Relaxed structures: PtTc on amorphous Al2O3

The learned potential PET-MAD made the oxide and the electrode by melting and quenching. DFT then relaxed the atoms toward forces of 0.1 eV/Å.

A periodic stack of oxide and electrode (Al58O87Pt42Tc41), relaxed in r2SCAN:
228
Lattice="10.5 0 0 0 10.5 0 0 0 27.2399" pbc="T T T"
O 10.277 10.134 0.02
O 7.752 8.391 0.29
Al 10.072 3.279 0.598
O 2.044 5.825 0.688
O 7.1 5.645 0.838
Al 0.41 6.295 0.801
O 1.365 3.164 1.19
O 4.489 1.67 1.274
O 4.281 4.541 1.347
O 9.245 1.847 1.396
O 2.624 9.467 1.375
O 9.994 4.909 1.472
Al 5.139 10.346 1.546
O 6.754 3.145 1.569
O 6.898 0.199 1.671
Al 10.125 0.303 1.662
O 0.413 7.634 2.01
O 5.671 8.551 2.03
Al 7.456 8.979 2.025
Al 7.628 1.72 2.107
Al 5.06 3.121 2.117
Al 2.911 5.387 2.126
O 1.061 0.96 2.321
Al 1.991 8.243 2.46
Al 7.129 5.887 2.609
O 9.186 9.585 2.556
O 3.21 7.041 2.746
Al 2.598 0.254 2.899
Al 1.486 2.756 2.926
O 8.009 7.421 2.852
O 4.341 10.441 3.15
Al 9.731 4.734 3.209
Al 4.844 7.539 3.227
Al 9.659 7.901 3.328
O 2.242 4.434 3.49
O 8.016 4.612 3.469
O 5.623 6.005 3.486
O 10.39 3.183 3.664
O 2.677 1.793 3.829
O 5.463 3.331 3.811
O 1.755 9.4 3.794
O 7.69 1.832 3.873
O 10.147 6.205 3.986
Al 7.24 3.431 4.564
O 6.832 9.937 4.596
Al 5.108 10.075 4.708
O 4.607 8.368 4.763
O 9.878 0.686 5.037
Al 4.846 4.52 5.003
Al 8.05 0.532 5.118
O 10.189 8.402 5.07
Al 0.646 9.906 5.129
Al 10.222 2.445 5.294
Al 2.254 4.58 5.432
O 3.688 5.833 5.455
Al 2.841 1.861 5.595
Al 10.171 6.682 5.686
O 1.288 2.979 5.842
O 3.652 3.44 5.801
O 6.436 4.48 5.795
O 4.206 0.529 5.913
O 8.634 3.015 5.872
O 1.783 0.29 6.145
O 1.121 5.802 6.219
Al 4.28 7.336 6.154
O 8.644 6.267 6.358
Al 7.058 5.765 6.834
O 5.842 7.026 6.851
O 3.234 8.401 7.105
Al 3.167 10.188 7.162
Pt 7.48 0.154 7.545
Tc 8.102 2.779 7.798
Tc 1.371 6.057 8.255
Pt 9.233 6.333 8.564
Pt 10.28 3.753 8.695
Pt 6.489 7.407 8.867
Tc 2.402 7.826 8.94
Pt 9.158 9.09 8.876
Pt 1.131 10.169 8.877
Pt 6.122 1.817 9.03
Pt 6.554 4.608 9.03
Pt 5.294 9.739 9.038
Pt 3.404 1.23 9.155
Tc 9.233 1.244 9.194
Pt 4.345 6.109 9.848
Tc 2.1 4.347 9.862
Pt 4.463 3.461 10.129
Pt 1.008 1.94 10.215
Pt 8.651 4.304 10.603
Tc 0.26 5.909 10.555
Pt 7.528 10.356 10.728
Pt 8.092 7.451 10.852
Pt 0.415 8.492 10.863
Tc 2.557 10.246 11.065
Tc 5.565 8.352 11.342
Tc 5.018 0.398 11.443
Pt 2.833 7.59 11.495
Tc 9.176 1.807 11.688
Pt 6.553 2.542 11.701
Tc 3.119 4.912 12.041
Tc 6.611 5.278 11.954
Pt 3.001 2.234 12.141
Pt 0.517 3.862 12.123
Tc 0.794 0.624 12.481
Pt 9.187 9.648 12.775
Pt 9.867 6.97 12.883
Tc 8.506 4.104 13.123
Pt 4.661 6.706 13.196
Tc 6.594 9.888 13.229
Tc 7.29 7.407 13.266
Pt 3.829 9.474 13.332
Tc 4.87 3.856 13.358
Tc 1.231 8.876 13.512
Tc 1.897 6.317 13.649
Tc 4.893 1.318 13.926
Pt 7.641 1.741 14.028
Pt 10.304 2.295 14.255
Tc 2.092 3.772 14.33
Tc 2.298 1.167 14.506
Tc 10.28 5.004 14.591
Pt 6.697 5.246 14.678
Pt 5.584 8.28 15.177
Pt 8.324 8.93 15.338
Tc 2.928 7.871 15.362
Pt 4.028 5.388 15.455
Pt 0.26 7.491 15.554
Tc 0.451 10.196 15.622
Tc 6.282 0.167 15.842
Pt 6.016 2.808 15.881
Tc 8.599 3.521 15.921
Tc 3.664 10.267 15.959
Tc 3.483 2.969 16.19
Tc 8.911 0.943 16.284
Pt 8.54 6.252 16.313
Tc 1.021 2.308 16.551
Pt 1.538 4.947 16.752
Pt 5.954 6.393 17.202
Tc 1.984 8.355 17.491
Tc 5.709 8.946 17.66
Tc 1.814 0.361 17.846
Tc 4.606 1.236 17.925
Tc 9.872 4.147 17.92
Pt 3.438 6.327 18.016
Pt 10.117 9.455 18.042
Tc 7.387 2.615 18.105
Pt 5.063 3.956 18.118
Tc 7.563 0.109 18.153
Pt 10.454 6.734 18.188
Pt 7.949 7.936 18.419
Tc 2.688 2.706 18.504
Tc 7.727 4.964 18.506
Pt 9.989 1.639 18.582
Tc 3.785 9.408 18.784
Al 2.916 5.506 20.24
O 2.596 3.73 20.284
O 7.327 5.08 20.548
O 3.941 8.689 20.621
Al 8.993 4.306 20.788
O 7.011 10.156 20.862
O 9.723 8.366 21.119
O 8.381 2.59 21.168
O 1.804 6.723 21.166
O 6.431 7.709 21.249
O 0.123 3.557 21.314
O 4.316 5.833 21.264
Al 8.038 8.629 21.258
Al 5.493 9.253 21.274
Al 6.06 5.977 21.396
O 0.845 1.237 21.604
Al 7.325 1.246 21.675
Al 1.812 2.919 21.654
Al 0.143 7.114 21.821
Al 3.08 7.775 21.912
O 9.658 5.635 21.975
Al 9.813 1.967 22.101
O 5.961 1.901 22.414
O 8.749 0.595 22.634
O 2.946 1.794 22.61
O 2.128 9.136 22.635
Al 1.851 0.384 22.738
O 4.851 9.859 22.728
O 1.937 4.372 22.919
Al 0.147 4.525 23.029
O 7.868 8.56 23.107
O 6.441 5.816 23.207
Al 4.523 2.091 23.296
O 3.488 6.969 23.448
O 10.188 2.868 23.593
Al 3.343 5.151 23.642
O 4.633 3.867 23.65
O 0.404 7.351 23.672
Al 6.832 7.408 23.952
Al 8.563 9.998 24.036
Al 6.261 4.342 24.25
Al 1.376 8.747 24.228
O 0.974 0.026 24.311
O 7.629 3.211 24.392
Al 5.342 10.014 24.358
O 9.961 5.096 24.636
O 6.976 0.025 24.684
O 5.452 8.25 24.729
O 4.559 1.094 24.805
Al 9.633 6.826 24.96
Al 9.405 3.419 25.085
O 9.479 8.86 25.079
Al 7.424 1.625 25.244
O 9.104 1.09 25.291
O 7.761 6.802 25.348
Al 3.953 7.3 25.273
O 3.31 5.578 25.369
O 2.618 8.593 25.594
Al 0.285 0.786 25.831
O 5.921 4.611 25.992
O 0.399 2.672 26.209
O 6.423 2.137 26.548
O 3.627 3.124 26.455
O 2.035 0.821 26.588
Al 4.722 1.622 26.602
O 8.717 3.7 26.732
Al 4.251 4.949 26.738
O 10.173 7.106 26.681
O 4.931 6.822 26.776
Al 9.336 8.702 26.815
Al 2.063 2.565 26.939
Al 6.738 6.955 26.91
Al 2.9 9.813 26.913
O 4.614 10.257 27.003
Al 7.039 3.918 27.223

A periodic stack of oxide and electrode (Al58O87Pt42Tc41), relaxed in r2SCAN:
228
Lattice="10.5 0 0 0 10.5 0 0 0 28.0426" pbc="T T T"
O 1.279 2.05 0.01
Al 2.767 6.022 0.249
O 6.117 3.689 0.368
Al 0.208 0.64 0.501
O 2.736 4.267 0.469
O 8.951 4.609 0.497
O 6.372 6.169 0.528
Al 5.687 1.981 0.606
O 3.904 1.57 0.742
O 1.608 9.989 0.905
Al 3.433 10.317 0.858
Al 2.597 2.723 1.116
O 0.956 6.246 1.073
Al 1.032 8.084 1.12
Al 5.567 7.714 1.219
Al 7.334 4.855 1.276
O 9.666 8.399 1.34
Al 10.054 5.423 1.619
O 3.947 6.78 1.585
O 4.828 9.551 1.666
O 10.038 1.303 2.003
O 6.132 1.54 2.247
O 8.662 6.278 2.382
O 6.496 7.813 2.699
O 7.945 9.908 2.653
Al 6.172 10.282 2.742
O 2.15 2.495 2.81
O 0.101 4.274 2.816
O 1.81 8.015 2.78
Al 8.363 8.132 2.792
O 7.254 4.252 2.908
Al 0.373 2.543 2.983
Al 3.136 6.762 3.213
Al 9.085 0.585 3.486
Al 6.495 2.807 3.636
O 2.53 5.18 3.768
Al 7.951 5.663 3.965
O 4.731 3.101 4.113
O 7.759 1.628 4.172
Al 0.955 8.565 4.209
Al 2.911 3.357 4.278
O 10.048 9.634 4.292
O 5.719 9.72 4.337
O 10.292 1.71 4.381
Al 0.705 5.136 4.398
O 8.238 7.53 4.507
Al 5.915 7.816 4.467
O 4.052 7.54 4.587
O 6.272 6.016 4.691
O 9.371 5.076 4.902
O 0.78 6.918 4.945
O 1.289 3.642 5.254
O 2.047 9.453 5.254
O 6.838 3.477 5.503
O 3.209 1.923 5.638
Al 0.273 2.334 5.941
Al 4.882 2.656 5.916
Al 7.755 1.899 6.011
Al 3.238 8.316 6.013
Al 6.2 5.023 6.142
Al 5.768 10.039 6.088
Al 9.92 10.015 6.138
O 8.413 0.276 6.333
Al 2.584 0.405 6.316
O 5.961 1.278 6.304
Al 8.07 7.602 6.301
O 6.463 8.367 6.268
O 0.757 0.719 6.635
O 9.257 2.959 6.61
O 4.681 4.294 6.645
Al 9.125 4.731 6.637
O 4.059 9.79 6.617
O 9.718 8.306 6.747
Al 0.622 7.102 6.784
O 7.702 5.845 6.86
O 2.237 7.536 7.176
O 10.458 5.605 7.349
Pt 6.89 2.572 8.556
Pt 2.774 1.885 8.797
Pt 4.551 3.876 8.84
Pt 10.371 5.773 9.533
Pt 5.262 9.058 9.493
Pt 8.51 0.831 9.574
Pt 5.182 6.39 9.628
Tc 0.555 0.815 9.691
Pt 7.779 6.142 9.822
Pt 1.207 8.147 9.766
Pt 5.158 1.175 9.854
Pt 8.758 3.564 10.031
Pt 2.572 5.609 10.011
Pt 7.801 8.879 10.032
Pt 0.919 3.358 10.087
Pt 2.923 10.19 10.212
Pt 6.216 3.842 10.901
Tc 3.529 7.791 11.016
Tc 3.627 3.137 11.119
Pt 9.448 7.516 11.509
Tc 0.261 9.745 11.533
Tc 9.626 1.532 11.744
Tc 1.749 1.583 11.861
Pt 10.122 4.975 12.001
Pt 5.897 9.5 11.986
Pt 6.954 1.596 12.076
Pt 4.628 5.495 12.116
Pt 7.008 6.799 12.243
Tc 1.466 7.042 12.245
Tc 4.218 0.901 12.458
Tc 2.101 4.507 12.474
Tc 8.474 9.928 12.591
Tc 2.38 9.656 12.902
Pt 7.751 4.251 13.103
Tc 4.147 7.886 13.34
Pt 0.332 2.982 13.74
Pt 4.131 3.275 13.772
Pt 0.127 0.326 14
Pt 10.18 8.175 14.036
Tc 8.369 1.957 14.344
Tc 3.078 5.789 14.302
Pt 6.513 8.382 14.338
Pt 6.001 0.675 14.405
Tc 2.566 1.336 14.357
Tc 5.832 5.759 14.424
Pt 0.438 5.555 14.668
Tc 8.326 6.43 14.733
Tc 2.105 8.001 14.943
Tc 6.362 3.313 15.125
Pt 8.358 9.962 15.364
Tc 3.767 9.84 15.468
Tc 8.854 4.103 15.625
Tc 2.181 3.424 15.786
Tc 4.747 7.421 16.024
Tc 4.416 2.043 16.283
Pt 10.349 2.026 16.252
Pt 4.396 4.816 16.506
Pt 0.228 9.53 16.453
Tc 9.926 7.048 16.578
Tc 7.314 1.587 16.709
Tc 2.132 6.11 16.743
Tc 5.91 9.84 16.742
Tc 7.028 5.275 16.809
Tc 7.439 7.771 16.908
Pt 2.183 0.774 17.069
Tc 0.292 4.546 17.378
Tc 2.572 8.551 17.515
Tc 2.749 3.262 18.14
Tc 5.909 3.372 18.069
Tc 9.497 0.627 18.299
Pt 8.567 3.205 18.324
Tc 5.27 7.227 18.282
Tc 4.845 0.997 18.599
Pt 8.686 5.989 18.609
Pt 9.148 8.572 18.804
Tc 0.539 2.585 19.045
Pt 3.229 5.714 19.004
Pt 0.834 6.961 18.989
Tc 0.957 9.694 19.049
Pt 7.154 10.332 18.986
Tc 4.22 9.174 19.124
Pt 2.632 0.957 19.762
Tc 6.532 2.274 19.908
Al 10.063 0.724 20.86
O 3.606 8.582 20.948
O 0.169 2.399 21.074
O 6.412 6.694 21.341
O 0.499 9.645 21.262
Al 0.687 6.536 21.398
O 6.075 3.224 21.59
Al 4.865 7.557 21.688
O 1.428 4.993 21.753
Al 2.166 9.257 21.807
O 4.218 5.804 21.88
O 9.558 7.175 21.971
O 8.912 0.195 22.051
Al 5.787 4.939 22.191
Al 7.827 6.877 22.395
Al 9.484 9.017 22.424
O 1.751 7.609 22.488
Al 2.941 4.744 22.623
Al 0.533 3.162 22.67
O 6.711 0.716 22.934
O 2.308 3.085 23.049
O 5.147 8.795 22.97
Al 5.835 2.236 23.236
O 7.855 8.465 23.173
O 7.196 5.445 23.273
O 2.404 10.225 23.305
O 10.163 4.388 23.526
Al 8.444 1.248 23.563
O 10.304 1.62 23.634
O 4.8 3.931 23.582
Al 6.706 9.662 23.805
O 10.346 9.322 23.929
O 4.445 1.217 23.969
O 7.414 2.789 24.055
Al 2.154 7.182 24.147
Al 4.091 9.8 24.054
O 2.963 5.638 24.221
Al 0.896 0.273 24.367
Al 3.121 2.258 24.355
Al 7.414 4.43 24.706
O 8.091 0.19 25.016
Al 10.384 5.234 24.964
O 0.603 6.872 24.991
O 3.155 8.392 24.966
Al 4.199 4.807 25.242
O 5.583 9.64 25.219
O 1.798 1.529 25.314
Al 10.291 8.439 25.457
O 8.74 5.066 25.69
O 3.315 3.356 25.78
O 5.981 4.749 25.759
O 1.017 9.642 26.027
O 0.536 4.196 26.329
Al 1.729 2.889 26.504
Al 2.533 8.9 26.534
Al 8.109 0.935 26.61
O 9.093 7.993 26.561
O 8.791 2.45 26.758
O 4.012 5.784 26.897
Al 5.67 9.82 26.938
Al 9.354 3.993 26.958
O 3.895 9.789 27.261
O 6.406 0.909 27.379
Al 5.544 5.106 27.432
O 9.202 0.007 27.731
O 2.161 7.702 27.734
O 6.696 8.748 27.989
Al 8.586 8.822 27.953

A periodic stack of oxide and electrode (Al58O87Pt42Tc41), relaxed in r2SCAN:
228
Lattice="10.5 0 0 0 10.5 0 0 0 27.8904" pbc="T T T"
O 5.082 2.011 0.101
O 7.206 3.678 0.076
O 0.171 7.122 0.184
Al 6.253 8.29 0.336
O 6.344 10.017 0.318
Al 5.519 3.733 0.355
O 0.875 1.379 0.62
Al 1.07 3.142 0.797
Al 2.876 5.088 0.84
O 7.974 7.88 0.794
Al 6.206 0.995 1.134
O 4.708 7.982 1.117
O 0.975 9.271 1.202
Al 8.333 3.286 1.318
O 2.676 3.421 1.602
O 10.077 3.626 1.63
O 7.898 1.53 1.705
O 2.157 6.324 1.885
Al 0.801 7.556 1.901
Al 1.341 0.306 1.99
O 5.208 3.889 2.135
O 8.007 4.504 2.549
O 5.258 1.262 2.641
O 9.758 6.679 2.58
O 6.509 6.753 2.588
Al 8.157 7.512 2.593
O 2.834 0.798 2.742
Al 3.87 2.607 2.683
Al 4.909 7.55 2.78
Al 8.697 0.465 2.902
Al 6.364 4.989 2.909
O 10.473 0.471 3.075
Al 9.819 4.899 3.077
O 8.142 9.276 3.134
Al 4.263 0.115 3.543
O 4.081 6.257 3.631
O 1.058 4.806 3.707
Al 2.26 6.208 3.744
O 1.421 7.841 3.753
O 4.846 8.974 3.888
O 3.409 3.077 4.389
O 8.561 1.078 4.553
O 6.245 5.01 4.623
O 8.09 7.238 4.709
O 9.125 4.596 4.795
Al 0.084 0.65 4.868
Al 8.236 8.959 4.934
O 0.565 2.368 5.025
Al 1.817 3.8 5.001
O 4.299 0.707 5.176
Al 7.746 5.624 5.319
Al 0.906 8.579 5.33
O 9.85 9.478 5.338
Al 4.636 5.647 5.385
O 2.726 5.511 5.484
O 1.613 10.276 5.54
Al 5.285 8.835 5.73
O 6.912 9.819 5.813
Al 4.417 2.469 5.859
Al 9.897 3.434 5.869
Al 7.52 1.133 5.966
O 5.324 7.134 6.036
O 6.221 2.245 6.247
Al 3.081 0.246 6.439
O 4.736 4.179 6.472
O 0.795 4.316 6.519
O 0.974 7.369 6.509
O 8.869 2.235 6.757
O 3.925 9.235 6.835
O 7.552 4.971 6.951
Al 1.635 5.856 6.973
O 3.318 1.848 7.152
Al 6.244 3.741 7.34
Tc 3.864 8.095 8.603
Tc 9.408 2.345 8.661
Tc 7.898 5.886 8.705
Pt 8.483 8.371 9.25
Tc 3.01 6.245 9.29
Pt 3.675 2.451 9.357
Pt 5.288 4.843 9.407
Pt 0.146 6.661 9.523
Pt 6.651 2.415 9.558
Pt 6.048 7.389 9.583
Pt 0.403 9.346 9.594
Tc 8.834 0.513 9.719
Pt 0.806 4.109 9.72
Pt 2.936 10.131 9.682
Pt 6.369 10.095 9.651
Pt 1.06 1.511 9.839
Tc 8.676 4.343 10.003
Tc 4.747 0.917 11.122
Pt 4.487 8.733 11.394
Tc 4.883 3.308 11.631
Pt 1.859 5.861 11.583
Tc 9.613 8.17 11.607
Tc 2.471 3.057 11.656
Pt 7.168 6.062 11.673
Pt 4.483 5.948 11.752
Pt 1.801 8.545 11.787
Tc 7.21 8.693 11.807
Pt 10.154 0.444 11.912
Pt 7.378 0.875 11.892
Pt 7.449 3.487 12.012
Tc 9.795 5.758 11.967
Tc 2.334 0.59 12.127
Pt 10.246 3.126 12.085
Tc 4.176 1.609 13.482
Tc 5.706 7.492 13.502
Pt 8.772 9.608 13.728
Tc 0.84 4.802 13.845
Pt 0.382 7.429 13.775
Pt 3.514 9.474 13.843
Pt 6.108 10.048 13.841
Pt 3.573 4.093 13.937
Tc 6.301 5.01 13.925
Pt 3.036 6.761 13.883
Tc 8.247 6.877 13.869
Tc 9.506 1.647 14.128
Tc 0.981 9.934 14.144
Pt 1.64 2.177 14.164
Pt 6.772 2.257 14.222
Tc 8.834 4.227 14.247
Tc 7.286 8.418 15.712
Pt 4.87 6.113 15.85
Tc 10.188 6.057 15.847
Pt 7.901 0.499 15.897
Tc 9.818 8.751 15.925
Pt 4.954 0.914 15.95
Pt 5.227 3.517 15.996
Tc 1.888 7.993 15.962
Pt 0.166 3.43 16.119
Pt 2.272 5.279 16.076
Pt 4.774 8.746 16.14
Tc 0.334 0.791 16.159
Pt 7.546 5.792 16.219
Tc 2.586 10.317 16.445
Tc 7.984 3.105 16.544
Tc 2.715 2.576 16.556
Tc 9.293 1.427 17.972
Tc 1.202 6.748 17.955
Tc 6.051 7.222 18.039
Tc 0.587 9.312 17.952
Tc 8.06 9.612 18.021
Tc 9.302 4.645 18.098
Pt 9.221 7.32 18.138
Pt 6.605 1.461 18.238
Tc 3.325 8.579 18.238
Tc 6.438 4.329 18.251
Tc 1.804 4.097 18.381
Pt 4.011 0.672 18.502
Pt 1.394 1.303 18.52
Pt 3.714 5.951 18.505
Pt 4.203 3.249 18.697
Tc 5.79 9.337 18.94
Tc 10.274 3.119 19.471
Tc 7.597 5.855 19.493
Al 7.413 2.706 20.162
O 1.642 4.655 20.741
Al 2.209 6.347 20.665
O 9.046 2.749 21.006
O 3.082 7.909 20.957
O 5.79 9.57 20.971
O 0.69 7.318 21.132
O 6.218 2.112 21.442
O 8.08 5.649 21.416
O 1.19 2.197 21.704
Al 9.522 6.779 21.678
Al 1.572 8.932 21.685
Al 4.333 8.898 21.724
O 3.05 10.139 21.788
O 0.235 10.211 21.778
Al 6.584 0.406 21.858
Al 9.986 1.519 21.969
O 8.587 8.16 21.964
O 8.318 0.489 22.104
O 3.624 2.739 22.131
Al 2.086 3.743 22.168
Al 2.583 1.221 22.288
Al 9.246 9.572 22.543
Al 5.347 3.21 22.587
O 5.385 5.074 22.565
O 2.615 5.931 22.761
Al 7.175 5.19 22.872
O 10.119 6.072 23.195
O 4.783 7.995 23.248
O 7.313 3.502 23.325
O 5.749 0.149 23.414
Al 4.271 6.238 23.389
O 1.445 8.46 23.465
O 9.987 2.138 23.658
Al 1.225 6.699 23.666
O 1.943 0.747 23.887
O 1.988 3.554 24.026
O 7.548 6.176 24.236
O 5.009 2.834 24.342
O 9.634 9.737 24.271
Al 8.556 2.854 24.431
Al 0.936 9.872 24.599
Al 5.937 1.376 24.734
Al 1.03 2.113 24.653
Al 5.26 9.314 24.72
Al 9.464 5.787 24.895
Al 3.523 3.661 25.023
O 4.099 5.457 25.035
O 7.686 1.366 25.168
O 7.043 9.045 25.213
O 9.263 4.133 25.333
O 0.789 6.177 25.301
Al 7.282 7.301 25.524
Al 8.479 10.224 25.543
O 4.915 0.365 25.709
O 4.212 8.296 25.776
O 0.459 0.983 25.859
O 8.918 7.104 26.077
O 1.319 9.075 26.141
O 3.021 2.537 26.232
Al 4.41 6.484 26.557
O 6.125 7.027 26.827
Al 3.888 1.177 26.919
Al 2.897 8.744 26.884
Al 1.161 6.203 26.983
O 9.377 9.761 27.047
O 2.767 6.939 27.218
Al 0.729 10.455 27.294
Al 9.296 8.038 27.534
O 2.893 10.387 27.542
O 1.464 4.603 27.675
O 4.388 5.01 27.728

A periodic stack of oxide and electrode (Al58O87Pt42Tc41), relaxed in r2SCAN:
228
Lattice="10.5 0 0 0 10.5 0 0 0 28.6977" pbc="T T T"
Al 3.65 1.237 0.147
O 5.591 7.51 0.346
Al 9.324 5.354 0.387
O 4.891 10.379 0.446
Al 9.66 9.678 0.52
Al 2.099 5.852 0.565
Al 6.007 3.273 0.694
O 8.71 3.643 0.677
Al 4.137 8.641 0.72
O 1.03 9.64 0.671
Al 6.569 0.056 0.922
O 8.111 6.419 0.86
O 9.708 0.892 0.971
O 6.956 1.796 0.956
O 0.428 5.279 1.077
O 2.918 7.265 1.325
Al 1.124 0.92 1.402
Al 6.55 6.451 1.499
O 5.682 4.823 1.627
Al 8.709 2.161 1.71
O 3.06 1.361 1.955
O 9.496 8.7 1.978
O 2.58 4.721 2.125
O 0.518 2.493 2.399
Al 0.894 4.245 2.509
O 4.079 9.071 2.511
O 6.823 9.777 2.533
Al 4.214 4.888 2.708
Al 3.155 7.654 3.024
Al 8.073 8.568 3.033
O 0.879 0.093 3.12
O 6.946 7.168 3.109
O 8.076 2.211 3.305
Al 0.27 8.95 3.265
Al 3.731 1.952 3.468
O 4.358 6.438 3.516
Al 5.323 9.741 3.604
O 4.585 3.531 3.776
O 5.199 0.998 3.898
O 1.598 7.86 3.871
Al 0.794 1.633 3.993
O 0.093 4.547 3.978
O 9.335 8.639 4.331
Al 6.93 1.564 4.425
O 2.336 2.401 4.538
Al 5.827 7.025 4.542
O 5.256 8.6 4.861
O 7.582 0.153 5.156
O 5.975 5.434 5.337
Al 5.255 3.835 5.448
O 10.496 1.153 5.459
O 2.199 5.537 5.506
Al 10.315 4.852 5.639
Al 1.538 7.136 5.63
O 6.601 2.736 5.77
Al 2.413 3.84 5.827
Al 9.152 7.95 5.95
O 10.331 6.625 5.976
O 7.562 7.286 5.99
Al 8.994 0.337 6.06
O 8.671 4.491 6.218
Al 7.345 5.66 6.452
O 0.802 3.557 6.568
O 3.964 3.593 6.555
O 1.722 8.485 6.663
O 9.6 9.388 6.882
Al 0.232 1.975 7.093
Al 7.758 3.18 7.132
O 8.925 1.795 7.166
O 6.747 4.669 7.8
Al 0.744 9.377 7.773
O 1.017 0.678 7.996
Pt 4.873 3.593 8.813
Pt 8.629 2.762 9.472
Tc 7.603 5.237 9.614
Tc 9.617 6.115 9.717
Pt 2.498 5.668 9.817
Pt 2.421 8.511 9.86
Pt 8.196 0.186 9.962
Pt 0.508 3.946 9.973
Pt 10.224 8.754 10.023
Tc 1.512 0.661 10.052
Tc 5.801 1.598 10.096
Pt 7.524 8.099 10.146
Pt 2.966 2.878 10.375
Tc 3.77 0.28 10.724
Pt 4.879 8.193 10.689
Tc 5.352 3.675 11.397
Pt 10.301 1.92 11.615
Tc 8.977 4.296 11.589
Tc 1.082 6.952 11.564
Tc 7.548 2.104 11.735
Pt 4.11 5.982 11.911
Pt 6.769 5.955 11.88
Pt 6.44 9.95 11.878
Tc 9.126 7.244 11.989
Tc 1.389 9.47 12.058
Tc 2.026 4.47 12.235
Tc 9.265 9.932 12.297
Pt 2.397 1.494 12.762
Tc 5.249 1.603 12.826
Tc 3.97 9.636 12.917
Pt 10.437 5.52 13.475
Pt 2.568 7.519 13.598
Pt 5.417 7.582 13.627
Pt 6.883 3.771 13.68
Pt 4.198 3.938 13.797
Tc 0.084 0.649 13.892
Pt 9.524 3.034 13.967
Tc 10.458 8.225 14.048
Pt 7.802 8.683 13.972
Pt 7.597 0.866 14.077
Pt 7.952 6.093 14.396
Tc 1.684 3.701 14.48
Tc 2.058 9.953 14.627
Tc 4.798 10.426 15.088
Tc 5.646 2.258 15.433
Tc 3.099 1.811 15.496
Tc 5.491 5.747 15.478
Pt 1.555 6.051 15.663
Pt 3.707 7.765 16.044
Tc 9.601 4.741 16.064
Pt 9.588 10.44 16.15
Tc 8.133 2.693 16.203
Tc 9.057 7.901 16.154
Pt 0.438 2.302 16.342
Pt 6.369 8.192 16.264
Pt 3.571 4.263 16.422
Pt 6.987 0.218 16.666
Pt 1.057 8.543 16.757
Tc 7.595 5.975 17.042
Pt 3.047 10.274 17.093
Pt 6.125 3.901 17.475
Tc 10.285 6.379 17.71
Pt 4.961 1.419 17.919
Tc 1.448 4.503 17.898
Tc 5.175 6.45 17.867
Tc 8.826 1.623 18.197
Tc 2.562 2.294 18.176
Tc 2.505 6.707 18.185
Pt 0.659 0.302 18.426
Tc 5.144 9.304 18.42
Tc 8.56 4.196 18.636
Pt 9.368 8.616 18.738
Tc 6.984 7.747 19.021
Pt 0.222 2.781 19.306
Pt 7.407 10.331 19.304
Pt 4.007 4.744 19.369
Tc 1.368 8.435 19.508
Pt 6.679 2.439 19.746
Tc 2.929 10.127 19.707
Tc 6.643 5.385 19.76
Pt 4.051 7.663 20.039
Tc 3.743 2.135 20.236
Tc 5.245 0.225 20.514
O 8.702 5.267 20.451
Al 9.739 6.723 20.893
Al 9.823 3.924 21.27
O 0.523 7.974 21.29
O 2.582 0.857 21.602
O 3.08 3.571 21.667
O 0.362 5.318 21.656
Al 4.657 4.64 21.92
O 6.386 5.539 21.987
O 0.317 2.426 22.134
O 8.54 7.466 22.076
O 8.666 0.189 22.174
O 8.456 3.336 22.41
Al 1.924 5.166 22.507
Al 9.283 1.707 22.636
Al 2.097 2.349 22.589
O 3.567 5.854 22.716
Al 8.792 9.116 22.818
Al 1.136 8.31 22.876
Al 3.722 10.475 22.887
O 2.783 8.857 22.997
Al 7.14 4.302 23.091
Al 7.013 6.974 23.072
O 5.517 3.573 23.279
O 1.423 6.686 23.587
O 1.791 3.819 23.71
O 5.364 7.468 23.721
O 3.431 1.669 23.769
Al 3.58 7.362 23.756
O 10.363 9.142 23.791
O 7.458 8.667 23.89
O 7.604 5.647 24.269
O 9.39 1.706 24.399
Al 4.962 2.348 24.52
O 4.526 9.971 24.497
Al 5.898 8.912 24.61
O 6.465 1.597 25.049
O 9.956 4.67 25.049
Al 0.664 5.969 25.009
Al 2.444 3.635 25.317
Al 10.081 2.962 25.441
Al 8.066 1.167 25.482
O 10.001 7.213 25.516
O 3.223 7.76 25.506
Al 10.204 9.065 25.617
O 4.119 3.365 25.815
O 2.083 5.291 25.772
Al 8.643 6.012 25.781
O 1.228 2.436 25.939
O 8.597 9.997 25.902
Al 3.895 9.446 26.246
O 5.654 8.815 26.415
O 1.162 9.856 26.369
O 8.779 2.41 26.619
O 4.857 5.962 26.7
O 7.572 7.233 26.709
O 3.543 0.632 26.842
Al 1.828 0.982 26.822
Al 3.021 6.426 26.798
Al 8.143 8.84 27.212
O 8.986 5.093 27.324
Al 5.878 7.236 27.254
Al 4.592 4.207 27.378
Al 8.126 3.605 27.681
O 9.879 8.707 27.667
O 6.425 3.958 27.777
O 1.53 6.919 27.796
Al 1.395 8.68 27.928
O 3.268 8.749 27.852
O 3.176 5.051 28.116
O 1.838 1.455 28.508
O 4.479 2.795 28.69
O 7.783 9.718 28.666
